Relaxed structures from a DFT study of the coincidence interface of Ir(111) with N-terminated TiN(111)

They can include metastable forms and reference structures, such as a clean host or a free molecule. Learned potentials proposed many of the starting structures, and made any amorphous part.

A periodic cell (Ir93N52Ti39), relaxed in r2SCAN with the first 42 atoms held:
184
Lattice="10.8748 0 0 -5.4374 9.4178 0 0.0246 1.0838 21.7513" pbc="T T T"
Ir 9.205 2.007 0.864
Ir 1.084 2.062 0.894
Ir 3.817 2.19 0.889
Ir 6.509 2.284 0.884
Ir -0.343 4.347 0.884
Ir 2.368 4.483 0.885
Ir 5.148 4.603 0.862
Ir -1.439 6.825 0.864
Ir 1.16 6.84 0.931
Ir 3.833 6.845 0.932
Ir 6.738 6.797 0.888
Ir 5.262 9.073 0.886
Ir -2.873 9.174 0.894
Ir 2.486 9.166 0.926
Ir -0.163 9.286 0.882
Ir 7.928 4.478 1.042
Ti 2.505 2.425 19.732
Ti -0.409 1.743 19.798
Ti 5.468 3.04 19.756
Ti 8.428 3.881 19.845
Ti 0.479 4.67 19.782
Ti 3.389 5.272 19.77
Ti 6.262 5.952 19.842
Ti 1.255 7.512 19.776
Ti 4.16 8.182 19.774
Ti -3.866 8.955 19.78
Ti -0.899 9.644 19.797
Ti 2.113 10.361 19.767
Ti -1.74 6.808 19.864
N 5.825 1.366 20.718
N 0.884 2.955 20.661
N 3.794 3.553 20.655
N 6.695 4.219 20.74
N -1.159 5.136 20.746
N 1.765 5.807 20.723
N -3.465 7.292 20.747
N 5.375 9.483 20.725
N -2.586 10.158 20.661
N 8.801 2.199 20.785
N 4.616 6.474 20.773
N -0.461 7.974 20.771
N 2.506 8.688 20.94
Ir -0.231 1.309 3.082
Ir 2.491 1.342 3.073
Ir 7.891 1.321 3.077
Ir 5.186 1.371 3.08
Ir -1.599 3.645 3.117
Ir 1.109 3.663 3.082
Ir 3.824 3.707 3.084
Ir 6.524 3.718 3.118
Ir -0.199 6.029 3.081
Ir 2.484 6.03 3.109
Ir -2.896 6.067 3.123
Ir 5.217 6.076 3.077
Ir -4.261 8.402 3.081
Ir -1.558 8.415 3.086
Ir 1.126 8.41 3.106
Ir 3.865 8.394 3.103
Ir 9.285 0.546 5.297
Ir 1.125 0.558 5.303
Ir 3.836 0.561 5.318
Ir 6.565 0.551 5.291
Ir -0.241 2.903 5.306
Ir 2.476 2.909 5.311
Ir 5.21 2.903 5.32
Ir 7.923 2.898 5.31
Ir -1.589 5.256 5.329
Ir 1.136 5.262 5.306
Ir 3.86 5.271 5.311
Ir 6.578 5.258 5.304
Ir -2.948 7.614 5.323
Ir -0.219 7.623 5.323
Ir 2.499 7.616 5.298
Ir 5.22 7.617 5.29
Ir 1.13 2.126 7.541
Ir 3.837 2.13 7.534
Ir 6.555 2.117 7.534
Ir 9.284 2.116 7.532
Ir -0.212 4.48 7.529
Ir 2.499 4.489 7.519
Ir 5.216 4.467 7.526
Ir 7.941 4.467 7.543
Ir -1.582 6.835 7.523
Ir 1.138 6.84 7.53
Ir 3.859 6.828 7.538
Ir 6.573 6.818 7.526
Ir -2.961 9.191 7.535
Ir -0.244 9.194 7.532
Ir 2.485 9.188 7.533
Ir 5.202 9.183 7.527
Ir -0.256 1.336 9.749
Ir -1.556 3.666 9.743
Ir 3.879 3.704 9.73
Ir -2.931 6.016 9.739
Ir -0.21 6.074 9.743
Ir -4.348 8.378 9.746
Ir 1.11 8.436 9.747
Ir 3.858 8.403 9.745
Ir 7.908 1.313 9.75
Ir 2.441 1.374 9.784
Ir 5.155 1.36 9.752
Ir 6.576 3.649 9.763
Ir 1.193 3.746 9.756
Ir 5.223 5.972 9.75
Ir 2.528 6.087 9.751
Ir -1.638 8.413 9.753
Ir 6.382 0.713 11.905
Ir 8.159 2.711 11.918
Ir 0.004 2.925 11.916
Ir 2.743 3.133 11.907
Ir 6.698 5.066 11.905
Ir -1.497 5.22 11.906
Ir 1.223 5.41 11.903
Ir 5.095 7.344 11.918
Ir -3.045 7.525 11.909
Ir -0.288 7.711 11.905
Ir 2.495 7.875 11.903
Ir -4.641 9.796 11.93
Ir -1.836 9.986 11.941
N 3.722 3.611 13.632
N 5.912 1.407 13.732
N 4.621 6.564 13.714
N 2.554 8.673 13.734
N 5.435 9.457 13.737
N 8.747 2.161 13.752
N 0.768 2.87 13.78
N 6.659 4.401 13.774
N 1.647 5.757 13.815
N -2.464 10.091 13.836
N -1.302 5.085 13.882
N -3.317 7.271 13.869
N -0.381 7.925 13.876
Ti 4.238 1.925 14.588
Ti 4.941 4.849 14.601
Ti 1.271 1.171 14.728
Ti 7.092 2.693 14.685
Ti -0.886 3.359 14.748
Ti 2.066 4.046 14.659
Ti 2.926 6.993 14.699
Ti 5.849 7.76 14.734
Ti 0.898 9.158 14.741
Ti 7.901 5.58 14.786
Ti 0 6.228 14.771
Ti -2.03 8.429 14.779
Ti 3.769 9.912 14.762
N 7.53 0.952 16.05
N 2.505 2.417 16.031
N 5.428 3.126 16.015
N 3.361 5.303 16.022
N 4.188 8.208 16.045
N -0.431 1.696 16.055
N 8.348 3.858 16.083
N 0.409 4.585 16.085
N 6.266 6.041 16.078
N -1.679 6.757 16.124
N 1.271 7.479 16.08
N -3.771 8.936 16.085
N -0.825 9.653 16.07
Ti 5.861 1.401 17.233
Ti 0.801 2.907 17.237
Ti 3.782 3.619 17.188
Ti -2.506 10.146 17.234
Ti 8.741 2.158 17.27
Ti 6.682 4.336 17.267
Ti -1.269 5.08 17.304
Ti 1.717 5.798 17.253
Ti 4.621 6.537 17.251
Ti -3.365 7.261 17.298
Ti -0.389 7.946 17.298
Ti 2.529 8.674 17.266
Ti 5.401 9.444 17.264
N 1.244 1.215 18.419
N 4.182 1.918 18.403
N 2.109 4.105 18.407
N 5.021 4.816 18.432
N 7.107 2.636 18.455
N -0.841 3.384 18.455
N 7.937 5.55 18.497
N 0.018 6.285 18.468
N 2.934 7.001 18.469
N 5.832 7.729 18.464
N -2.097 8.45 18.456
N 0.844 9.168 18.472
N 3.755 9.897 18.478

A periodic cell (Ir92N52Ti39), relaxed in r2SCAN with the first 42 atoms held:
183
Lattice="10.8748 0 0 -5.4374 9.4178 0 0.0246 1.0838 21.7513" pbc="T T T"
Ir 9.205 2.007 0.864
Ir 1.084 2.062 0.894
Ir 3.817 2.19 0.889
Ir 6.509 2.284 0.884
Ir -0.343 4.347 0.884
Ir 2.368 4.483 0.885
Ir 5.148 4.603 0.862
Ir -1.439 6.825 0.864
Ir 1.16 6.84 0.931
Ir 3.833 6.845 0.932
Ir 6.738 6.797 0.888
Ir 5.262 9.073 0.886
Ir -2.873 9.174 0.894
Ir 2.486 9.166 0.926
Ir -0.163 9.286 0.882
Ir 7.928 4.478 1.042
Ti 2.505 2.425 19.732
Ti -0.409 1.743 19.798
Ti 5.468 3.04 19.756
Ti 8.428 3.881 19.845
Ti 0.479 4.67 19.782
Ti 3.389 5.272 19.77
Ti 6.262 5.952 19.842
Ti 1.255 7.512 19.776
Ti 4.16 8.182 19.774
Ti -3.866 8.955 19.78
Ti -0.899 9.644 19.797
Ti 2.113 10.361 19.767
Ti -1.74 6.808 19.864
N 5.825 1.366 20.718
N 0.884 2.955 20.661
N 3.794 3.553 20.655
N 6.695 4.219 20.74
N -1.159 5.136 20.746
N 1.765 5.807 20.723
N -3.465 7.292 20.747
N 5.375 9.483 20.725
N -2.586 10.158 20.661
N 8.801 2.199 20.785
N 4.616 6.474 20.773
N -0.461 7.974 20.771
N 2.506 8.688 20.94
Ir -0.236 1.306 3.081
Ir 2.485 1.336 3.071
Ir 7.886 1.318 3.076
Ir 5.181 1.365 3.079
Ir -1.605 3.644 3.119
Ir 1.103 3.659 3.08
Ir 3.818 3.702 3.082
Ir 6.52 3.717 3.118
Ir -0.207 6.023 3.082
Ir 2.478 6.025 3.108
Ir -2.905 6.061 3.125
Ir 5.213 6.072 3.08
Ir -4.266 8.396 3.082
Ir -1.566 8.409 3.087
Ir 1.119 8.405 3.104
Ir 3.861 8.39 3.103
Ir 6.556 0.543 5.29
Ir 9.274 0.539 5.296
Ir 1.114 0.551 5.301
Ir 3.826 0.556 5.315
Ir -0.25 2.895 5.302
Ir 2.466 2.901 5.311
Ir 5.197 2.893 5.314
Ir 7.912 2.887 5.31
Ir -1.596 5.243 5.335
Ir 6.555 5.24 5.323
Ir 1.13 5.253 5.306
Ir 3.847 5.263 5.305
Ir -2.96 7.607 5.328
Ir -0.228 7.614 5.318
Ir 2.49 7.61 5.298
Ir 5.209 7.61 5.29
Ir 1.118 2.114 7.541
Ir 3.818 2.108 7.528
Ir 6.539 2.104 7.539
Ir 9.273 2.104 7.531
Ir -0.225 4.468 7.532
Ir 2.481 4.476 7.522
Ir 5.202 4.456 7.528
Ir 7.926 4.451 7.542
Ir -1.599 6.817 7.509
Ir 1.123 6.831 7.53
Ir 3.843 6.816 7.541
Ir 6.558 6.808 7.531
Ir -2.977 9.174 7.531
Ir -0.26 9.179 7.528
Ir 2.472 9.176 7.53
Ir 5.187 9.17 7.525
Ir -0.262 1.336 9.746
Ir 7.894 1.303 9.745
Ir -1.569 3.651 9.746
Ir 3.834 3.678 9.696
Ir -2.95 5.994 9.737
Ir -0.233 6.059 9.732
Ir -4.368 8.362 9.742
Ir -1.651 8.379 9.735
Ir 1.101 8.428 9.738
Ir 3.845 8.389 9.743
Ir 2.43 1.347 9.778
Ir 5.108 1.351 9.761
Ir 6.547 3.631 9.767
Ir 1.18 3.725 9.761
Ir 5.201 5.954 9.757
Ir 2.509 6.05 9.764
Ir 6.368 0.733 11.905
Ir 8.142 2.7 11.908
Ir 0.003 2.919 11.899
Ir 6.688 5.056 11.909
Ir -1.504 5.206 11.902
Ir 1.186 5.45 11.9
Ir 5.079 7.337 11.913
Ir -3.062 7.508 11.904
Ir -0.292 7.702 11.899
Ir 2.487 7.889 11.901
Ir -4.624 9.817 11.912
Ir -1.855 9.911 11.911
N 5.92 1.43 13.739
N 8.765 2.173 13.737
N 0.805 2.904 13.744
N 4.639 6.588 13.729
N 2.569 8.688 13.731
N 5.459 9.477 13.725
N 3.008 0.734 13.792
N 3.788 3.639 13.794
N 6.689 4.418 13.787
N 1.664 5.763 13.795
N -1.278 5.1 13.876
N -3.298 7.293 13.872
N -0.378 7.94 13.873
Ti 4.255 1.993 14.622
Ti 2.132 4.055 14.628
Ti 4.979 4.876 14.632
Ti 1.301 1.216 14.684
Ti 7.119 2.706 14.689
Ti -0.851 3.368 14.724
Ti 2.941 7.008 14.695
Ti 5.869 7.793 14.723
Ti 0.905 9.18 14.718
Ti 7.933 5.599 14.785
Ti 0.022 6.244 14.778
Ti -2.021 8.475 14.774
Ti 3.784 9.926 14.757
N 7.543 0.962 16.047
N -0.416 1.712 16.044
N 2.516 2.426 16.039
N 5.462 3.138 16.044
N 3.371 5.327 16.038
N 4.204 8.224 16.043
N 8.367 3.872 16.084
N 0.421 4.595 16.086
N 6.283 6.054 16.089
N -1.665 6.772 16.119
N 1.281 7.489 16.074
N -3.756 8.957 16.075
N -0.814 9.664 16.077
Ti 5.875 1.404 17.238
Ti 0.814 2.922 17.225
Ti 3.793 3.632 17.203
Ti -2.498 10.151 17.235
Ti 8.757 2.172 17.269
Ti 6.696 4.343 17.273
Ti -1.261 5.087 17.301
Ti 1.725 5.805 17.255
Ti 4.631 6.555 17.253
Ti -3.351 7.268 17.297
Ti -0.379 7.949 17.294
Ti 2.536 8.685 17.261
Ti 5.417 9.458 17.255
N 1.252 1.223 18.415
N 4.19 1.925 18.405
N 2.116 4.113 18.409
N 5.03 4.826 18.436
N 7.12 2.641 18.457
N -0.832 3.39 18.453
N 7.945 5.559 18.498
N 0.025 6.291 18.469
N 2.941 7.009 18.468
N 5.841 7.74 18.461
N -2.091 8.458 18.455
N 0.851 9.173 18.473
N 3.763 9.905 18.474

A periodic cell (Ir92N52Ti39), relaxed in r2SCAN with the first 42 atoms held:
183
Lattice="10.8748 0 0 -5.4374 9.4178 0 0.0246 1.0838 21.7513" pbc="T T T"
Ir 9.205 2.007 0.864
Ir 1.084 2.062 0.894
Ir 3.817 2.19 0.889
Ir 6.509 2.284 0.884
Ir -0.343 4.347 0.884
Ir 2.368 4.483 0.885
Ir 5.148 4.603 0.862
Ir -1.439 6.825 0.864
Ir 1.16 6.84 0.931
Ir 3.833 6.845 0.932
Ir 6.738 6.797 0.888
Ir 5.262 9.073 0.886
Ir -2.873 9.174 0.894
Ir 2.486 9.166 0.926
Ir -0.163 9.286 0.882
Ir 7.928 4.478 1.042
Ti 2.505 2.425 19.732
Ti -0.409 1.743 19.798
Ti 5.468 3.04 19.756
Ti 8.428 3.881 19.845
Ti 0.479 4.67 19.782
Ti 3.389 5.272 19.77
Ti 6.262 5.952 19.842
Ti 1.255 7.512 19.776
Ti 4.16 8.182 19.774
Ti -3.866 8.955 19.78
Ti -0.899 9.644 19.797
Ti 2.113 10.361 19.767
Ti -1.74 6.808 19.864
N 5.825 1.366 20.718
N 0.884 2.955 20.661
N 3.794 3.553 20.655
N 6.695 4.219 20.74
N -1.159 5.136 20.746
N 1.765 5.807 20.723
N -3.465 7.292 20.747
N 5.375 9.483 20.725
N -2.586 10.158 20.661
N 8.801 2.199 20.785
N 4.616 6.474 20.773
N -0.461 7.974 20.771
N 2.506 8.688 20.94
Ir -0.224 1.319 3.083
Ir 7.898 1.332 3.08
Ir 2.498 1.351 3.074
Ir 5.194 1.383 3.087
Ir -1.595 3.656 3.122
Ir 1.116 3.672 3.082
Ir 3.833 3.718 3.087
Ir 6.533 3.732 3.125
Ir -0.193 6.038 3.083
Ir 2.492 6.039 3.111
Ir -2.891 6.075 3.125
Ir 5.225 6.084 3.08
Ir -4.255 8.41 3.082
Ir -1.552 8.425 3.088
Ir 1.133 8.42 3.108
Ir 3.873 8.404 3.105
Ir 1.138 0.575 5.31
Ir 3.85 0.579 5.319
Ir 6.58 0.566 5.295
Ir 9.3 0.562 5.299
Ir -0.225 2.92 5.303
Ir 2.489 2.927 5.309
Ir 5.223 2.919 5.331
Ir 7.943 2.912 5.326
Ir -1.576 5.275 5.332
Ir 1.148 5.28 5.309
Ir 3.874 5.291 5.315
Ir 6.589 5.286 5.324
Ir -2.935 7.633 5.323
Ir -0.205 7.639 5.327
Ir 2.512 7.633 5.303
Ir 5.233 7.639 5.292
Ir 1.158 2.149 7.539
Ir 6.577 2.142 7.541
Ir 9.305 2.142 7.537
Ir 3.859 2.156 7.54
Ir -0.196 4.504 7.531
Ir 2.521 4.514 7.522
Ir 5.233 4.494 7.537
Ir 7.952 4.495 7.548
Ir -1.569 6.859 7.525
Ir 1.158 6.864 7.535
Ir 3.882 6.857 7.542
Ir 6.584 6.85 7.543
Ir -2.942 9.215 7.536
Ir -0.225 9.218 7.536
Ir 2.511 9.211 7.542
Ir 5.226 9.214 7.551
Ir -0.195 1.382 9.749
Ir -1.542 3.691 9.745
Ir 3.899 3.739 9.739
Ir -2.916 6.056 9.744
Ir -0.193 6.101 9.741
Ir 1.135 8.466 9.746
Ir 7.945 1.338 9.753
Ir 2.473 1.398 9.775
Ir 5.184 1.391 9.757
Ir 6.598 3.681 9.769
Ir 1.211 3.763 9.753
Ir 5.239 6.029 9.778
Ir 2.551 6.118 9.751
Ir -4.326 8.442 9.798
Ir -1.628 8.446 9.756
Ir 3.916 8.446 9.785
Ir 6.413 0.736 11.897
Ir 8.168 2.729 11.915
Ir 0 3.005 11.902
Ir 2.731 3.111 11.901
Ir 6.703 5.108 11.909
Ir -1.491 5.238 11.904
Ir 1.26 5.447 11.895
Ir -3.017 7.553 11.904
Ir -0.274 7.734 11.902
Ir 2.507 7.876 11.899
Ir -1.811 9.998 11.92
Ir 5.133 7.384 11.956
N 3.707 3.593 13.629
N 5.893 1.394 13.725
N 0.75 2.815 13.732
N 4.609 6.542 13.723
N 2.532 8.645 13.74
N 8.735 2.154 13.751
N 6.647 4.397 13.766
N 1.636 5.741 13.823
N 5.392 9.354 13.791
N -2.54 10.082 13.775
N -1.308 5.074 13.881
N -3.329 7.255 13.852
N -0.393 7.915 13.871
Ti 4.198 1.889 14.566
Ti 2.038 4.01 14.636
Ti 4.921 4.821 14.6
Ti 1.193 1.109 14.688
Ti 7.071 2.687 14.668
Ti 2.92 6.966 14.704
Ti 5.833 7.743 14.736
Ti -2.058 8.426 14.748
Ti 0.882 9.146 14.741
Ti 3.77 9.881 14.717
Ti -0.899 3.343 14.754
Ti 7.896 5.569 14.783
Ti -0.013 6.219 14.773
N 7.518 0.935 16.049
N -0.447 1.672 16.04
N 2.486 2.397 16.014
N 5.415 3.112 16.006
N 3.351 5.286 16.022
N -0.848 9.649 16.049
N 8.336 3.845 16.076
N 0.402 4.565 16.073
N 6.258 6.028 16.087
N -1.69 6.75 16.118
N 1.257 7.468 16.08
N 4.167 8.184 16.063
N -3.781 8.923 16.076
Ti 5.843 1.396 17.229
Ti 0.797 2.892 17.23
Ti 3.769 3.605 17.177
Ti 1.704 5.781 17.249
Ti -2.52 10.137 17.222
Ti 8.729 2.142 17.259
Ti 6.679 4.322 17.264
Ti -1.276 5.067 17.301
Ti 4.616 6.516 17.263
Ti -3.367 7.248 17.297
Ti -0.403 7.937 17.29
Ti 2.51 8.662 17.27
Ti 5.387 9.433 17.264
N 1.236 1.207 18.415
N 4.173 1.91 18.399
N -0.848 3.375 18.449
N 2.101 4.094 18.404
N 5.015 4.806 18.43
N 7.099 2.625 18.451
N 7.934 5.54 18.496
N 0.01 6.279 18.466
N 2.928 6.992 18.467
N 5.828 7.72 18.465
N -2.105 8.445 18.453
N 0.833 9.163 18.47
N 3.747 9.889 18.477

A periodic cell (Ir92N52Ti39), relaxed in r2SCAN with the first 42 atoms held:
183
Lattice="10.8748 0 0 -5.4374 9.4178 0 0.0246 1.0838 21.7513" pbc="T T T"
Ir 9.205 2.007 0.864
Ir 1.084 2.062 0.894
Ir 3.817 2.19 0.889
Ir 6.509 2.284 0.884
Ir -0.343 4.347 0.884
Ir 2.368 4.483 0.885
Ir 5.148 4.603 0.862
Ir -1.439 6.825 0.864
Ir 1.16 6.84 0.931
Ir 3.833 6.845 0.932
Ir 6.738 6.797 0.888
Ir 5.262 9.073 0.886
Ir -2.873 9.174 0.894
Ir 2.486 9.166 0.926
Ir -0.163 9.286 0.882
Ir 7.928 4.478 1.042
Ti 2.505 2.425 19.732
Ti -0.409 1.743 19.798
Ti 5.468 3.04 19.756
Ti 8.428 3.881 19.845
Ti 0.479 4.67 19.782
Ti 3.389 5.272 19.77
Ti 6.262 5.952 19.842
Ti 1.255 7.512 19.776
Ti 4.16 8.182 19.774
Ti -3.866 8.955 19.78
Ti -0.899 9.644 19.797
Ti 2.113 10.361 19.767
Ti -1.74 6.808 19.864
N 5.825 1.366 20.718
N 0.884 2.955 20.661
N 3.794 3.553 20.655
N 6.695 4.219 20.74
N -1.159 5.136 20.746
N 1.765 5.807 20.723
N -3.465 7.292 20.747
N 5.375 9.483 20.725
N -2.586 10.158 20.661
N 8.801 2.199 20.785
N 4.616 6.474 20.773
N -0.461 7.974 20.771
N 2.506 8.688 20.94
Ir -0.242 1.309 3.083
Ir 2.481 1.342 3.075
Ir 7.881 1.322 3.079
Ir 5.176 1.371 3.083
Ir -1.61 3.644 3.121
Ir 1.097 3.662 3.085
Ir 3.812 3.708 3.089
Ir 6.512 3.721 3.121
Ir -0.212 6.026 3.087
Ir 2.473 6.028 3.115
Ir -2.918 6.06 3.134
Ir 5.2 6.075 3.087
Ir -4.274 8.4 3.087
Ir -1.571 8.414 3.092
Ir 1.115 8.409 3.109
Ir 3.856 8.392 3.109
Ir 9.266 0.548 5.297
Ir 1.108 0.559 5.304
Ir 3.818 0.565 5.328
Ir 6.545 0.553 5.294
Ir -0.261 2.905 5.316
Ir 2.454 2.907 5.316
Ir 5.188 2.903 5.325
Ir 7.902 2.897 5.312
Ir -1.61 5.255 5.334
Ir 1.114 5.26 5.316
Ir 3.826 5.264 5.338
Ir 6.554 5.252 5.331
Ir -2.966 7.615 5.329
Ir -0.237 7.623 5.327
Ir 2.481 7.616 5.302
Ir 5.201 7.621 5.306
Ir 6.522 2.121 7.541
Ir 9.261 2.115 7.542
Ir -0.245 4.472 7.544
Ir 5.174 4.467 7.544
Ir -1.607 6.833 7.527
Ir 1.113 6.838 7.537
Ir 6.542 6.819 7.537
Ir -0.269 9.195 7.535
Ir 2.462 9.193 7.535
Ir 5.177 9.18 7.53
Ir 1.099 2.128 7.551
Ir 3.802 2.136 7.553
Ir 2.459 4.48 7.553
Ir 7.907 4.464 7.554
Ir 3.828 6.828 7.553
Ir -2.985 9.199 7.551
Ir -0.282 1.334 9.74
Ir -2.968 6.012 9.74
Ir -0.239 6.058 9.748
Ir -4.376 8.364 9.746
Ir 1.088 8.439 9.741
Ir 7.888 1.332 9.766
Ir 2.387 1.383 9.801
Ir 5.112 1.363 9.76
Ir -1.609 3.654 9.76
Ir 1.076 3.719 9.845
Ir 3.78 3.681 9.813
Ir 6.507 3.656 9.767
Ir 5.173 5.967 9.775
Ir 2.49 6.073 9.767
Ir -1.656 8.404 9.751
Ir 3.83 8.408 9.752
Ir 6.357 0.719 11.899
Ir 8.069 2.756 11.902
Ir 6.679 5.066 11.911
Ir -1.512 5.233 11.881
Ir 1.201 5.442 11.888
Ir 5.076 7.399 11.917
Ir -3.05 7.521 11.908
Ir -0.281 7.71 11.91
Ir 2.475 7.903 11.905
Ir -4.54 9.847 11.911
Ir -1.834 9.988 11.932
Ir 2.313 2.971 12.045
N 3.723 3.589 13.639
N 5.943 1.416 13.737
N 8.793 2.186 13.674
N 0.895 2.886 13.719
N 4.642 6.574 13.707
N 2.577 8.69 13.735
N 5.488 9.471 13.696
N 6.695 4.393 13.776
N -1.257 5.08 13.843
N 1.678 5.765 13.792
N -2.398 10.076 13.843
N -3.291 7.271 13.872
N -0.354 7.925 13.877
Ti 4.273 1.947 14.6
Ti -0.77 3.341 14.62
Ti 4.967 4.843 14.561
Ti 1.327 1.202 14.685
Ti 7.142 2.69 14.711
Ti 2.13 4.064 14.672
Ti 2.948 7.005 14.687
Ti 5.874 7.77 14.722
Ti 0.922 9.167 14.738
Ti 3.805 9.944 14.711
Ti 7.946 5.57 14.783
Ti 0.033 6.221 14.774
Ti -1.998 8.419 14.787
N 7.564 0.961 16.035
N -0.397 1.712 16.013
N 2.541 2.414 16.035
N 5.456 3.13 16.011
N 3.383 5.307 16.018
N 4.215 8.222 16.03
N 8.38 3.86 16.066
N 0.437 4.579 16.065
N 6.287 6.041 16.069
N -1.654 6.751 16.117
N 1.296 7.48 16.076
N -3.75 8.944 16.079
N -0.798 9.649 16.081
Ti 5.886 1.402 17.235
Ti 0.821 2.914 17.219
Ti 3.812 3.62 17.19
Ti 4.64 6.537 17.242
Ti 5.426 9.443 17.246
Ti -2.487 10.143 17.235
Ti 8.769 2.172 17.251
Ti 6.695 4.34 17.259
Ti -1.257 5.065 17.287
Ti 1.737 5.806 17.255
Ti -3.343 7.253 17.295
Ti -0.368 7.941 17.296
Ti 2.553 8.685 17.254
N 1.257 1.217 18.41
N 4.198 1.918 18.403
N 7.126 2.639 18.449
N -0.824 3.384 18.448
N 2.122 4.107 18.403
N 5.036 4.82 18.432
N 7.95 5.55 18.493
N 0.035 6.282 18.463
N 2.949 7.004 18.464
N 5.844 7.735 18.456
N -2.085 8.448 18.455
N 0.86 9.169 18.471
N 3.772 9.903 18.467

A periodic cell (Ir94N52Ti39), relaxed in r2SCAN with the first 42 atoms held:
185
Lattice="10.8748 0 0 -5.4374 9.4178 0 0.0246 1.0838 21.7513" pbc="T T T"
Ir 9.205 2.007 0.864
Ir 1.084 2.062 0.894
Ir 3.817 2.19 0.889
Ir 6.509 2.284 0.884
Ir -0.343 4.347 0.884
Ir 2.368 4.483 0.885
Ir 5.148 4.603 0.862
Ir -1.439 6.825 0.864
Ir 1.16 6.84 0.931
Ir 3.833 6.845 0.932
Ir 6.738 6.797 0.888
Ir 5.262 9.073 0.886
Ir -2.873 9.174 0.894
Ir 2.486 9.166 0.926
Ir -0.163 9.286 0.882
Ir 7.928 4.478 1.042
Ti 2.505 2.425 19.732
Ti -0.409 1.743 19.798
Ti 5.468 3.04 19.756
Ti 8.428 3.881 19.845
Ti 0.479 4.67 19.782
Ti 3.389 5.272 19.77
Ti 6.262 5.952 19.842
Ti 1.255 7.512 19.776
Ti 4.16 8.182 19.774
Ti -3.866 8.955 19.78
Ti -0.899 9.644 19.797
Ti 2.113 10.361 19.767
Ti -1.74 6.808 19.864
N 5.825 1.366 20.718
N 0.884 2.955 20.661
N 3.794 3.553 20.655
N 6.695 4.219 20.74
N -1.159 5.136 20.746
N 1.765 5.807 20.723
N -3.465 7.292 20.747
N 5.375 9.483 20.725
N -2.586 10.158 20.661
N 8.801 2.199 20.785
N 4.616 6.474 20.773
N -0.461 7.974 20.771
N 2.506 8.688 20.94
Ir -0.228 1.309 3.082
Ir 2.493 1.343 3.07
Ir 7.896 1.321 3.075
Ir 5.191 1.373 3.077
Ir -1.596 3.644 3.116
Ir 1.113 3.662 3.081
Ir 3.827 3.707 3.085
Ir 6.527 3.719 3.117
Ir -0.194 6.024 3.082
Ir 2.487 6.029 3.111
Ir -2.894 6.064 3.118
Ir 5.22 6.076 3.078
Ir -4.261 8.4 3.078
Ir -1.556 8.415 3.084
Ir 1.131 8.409 3.105
Ir 3.868 8.394 3.104
Ir 9.291 0.545 5.297
Ir 1.135 0.553 5.3
Ir 3.847 0.551 5.297
Ir 6.572 0.552 5.289
Ir -0.233 2.902 5.305
Ir 2.484 2.905 5.313
Ir 5.217 2.904 5.322
Ir 7.928 2.9 5.308
Ir -1.583 5.256 5.328
Ir 1.142 5.26 5.313
Ir 3.864 5.271 5.31
Ir 6.581 5.261 5.31
Ir -2.934 7.611 5.308
Ir -0.214 7.621 5.314
Ir 2.503 7.616 5.3
Ir 5.227 7.617 5.293
Ir 1.141 2.122 7.532
Ir 3.85 2.123 7.519
Ir 6.563 2.116 7.53
Ir 9.29 2.116 7.531
Ir -0.205 4.474 7.532
Ir 2.508 4.478 7.525
Ir 5.222 4.47 7.534
Ir 7.945 4.466 7.536
Ir -1.573 6.829 7.523
Ir 1.153 6.832 7.535
Ir 3.867 6.833 7.534
Ir 6.58 6.827 7.53
Ir -2.947 9.189 7.526
Ir -0.232 9.189 7.521
Ir 2.495 9.189 7.534
Ir 5.211 9.188 7.527
Ir -0.252 1.342 9.748
Ir 5.167 1.354 9.746
Ir -1.558 3.673 9.745
Ir 1.174 3.726 9.743
Ir -2.917 6.009 9.741
Ir -0.196 6.064 9.747
Ir -4.331 8.39 9.747
Ir -1.613 8.4 9.74
Ir 1.121 8.434 9.744
Ir 3.861 8.427 9.744
Ir 2.452 1.348 9.757
Ir 7.919 1.316 9.754
Ir 6.595 3.636 9.754
Ir 3.893 3.685 9.75
Ir 5.249 6.003 9.752
Ir 2.543 6.087 9.754
Ir 6.409 0.692 11.909
Ir 8.124 2.745 11.915
Ir -0.065 2.954 11.919
Ir 2.608 2.958 11.901
Ir 4.014 5.129 11.942
Ir 6.666 5.094 11.899
Ir -1.499 5.227 11.91
Ir 1.249 5.401 11.923
Ir -2.997 7.537 11.911
Ir 5.186 7.486 11.928
Ir -0.269 7.693 11.909
Ir 2.497 7.868 11.908
Ir -4.519 9.904 11.927
Ir -1.787 9.961 11.927
N 3.707 3.654 13.61
N 5.905 1.419 13.719
N 8.738 2.166 13.747
N 4.581 6.548 13.691
N 2.554 8.675 13.74
N 5.447 9.44 13.7
N 0.74 2.875 13.785
N 6.657 4.405 13.787
N 1.612 5.765 13.85
N -2.452 10.089 13.834
N -1.307 5.087 13.883
N -3.323 7.287 13.867
N -0.385 7.926 13.881
Ti 4.234 1.94 14.586
Ti 1.264 1.167 14.725
Ti 7.089 2.699 14.686
Ti 2.029 4.047 14.682
Ti 4.963 4.855 14.684
Ti 2.892 7 14.741
Ti 0.889 9.169 14.734
Ti 3.772 9.907 14.743
Ti -0.907 3.359 14.758
Ti 7.894 5.586 14.762
Ti -0.022 6.234 14.792
Ti 5.84 7.755 14.75
Ti -2.035 8.434 14.783
N 7.528 0.955 16.046
N -0.435 1.693 16.05
N 2.502 2.423 16.02
N 5.424 3.128 16.015
N 3.349 5.31 16.033
N 4.183 8.211 16.041
N 8.344 3.862 16.087
N 0.4 4.586 16.094
N 6.256 6.035 16.069
N -1.686 6.761 16.131
N 1.26 7.486 16.087
N -3.781 8.935 16.076
N -0.827 9.661 16.07
Ti 5.854 1.414 17.23
Ti 0.799 2.906 17.236
Ti 3.771 3.624 17.194
Ti -2.512 10.153 17.228
Ti 8.741 2.153 17.27
Ti 6.685 4.339 17.27
Ti -1.269 5.079 17.307
Ti 1.72 5.8 17.262
Ti 4.614 6.541 17.261
Ti -3.367 7.259 17.297
Ti -0.387 7.953 17.301
Ti 2.53 8.681 17.262
Ti 5.398 9.444 17.259
N 1.241 1.215 18.418
N 4.18 1.917 18.403
N 2.104 4.105 18.412
N 5.019 4.817 18.435
N 7.107 2.636 18.455
N -0.844 3.384 18.456
N 7.935 5.551 18.498
N 0.012 6.289 18.471
N 2.931 7.005 18.474
N 5.831 7.731 18.466
N -2.101 8.451 18.455
N 0.841 9.173 18.471
N 3.753 9.899 18.479
